Relaxed structures from a DFT study of the gas-phase oxidative addition RhCl(CO)2 + SiH2Cl2 → RhH(SiHCl2)Cl(CO)2

They can include metastable forms and fragments. Learned potentials proposed many of the starting structures.

The reactants' complex (2 C, 3 Cl, 2 H, 2 O, 1 Rh and 1 Si atoms, singlet), relaxed in ωB97X-D3(BJ):
11
pbc="F F F"
Rh 0.917 0.213 0.704
C 1.04 1.645 1.9
O 1.109 2.519 2.627
C 2.592 -0.406 1.194
O 3.616 -0.812 1.472
Cl 0.716 -1.546 -0.796
Cl -1.288 0.905 -0.036
Si -1.852 -0.529 -1.497
H -2.108 -1.826 -0.873
H -1.037 -0.383 -2.703
Cl -3.706 0.22 -1.993
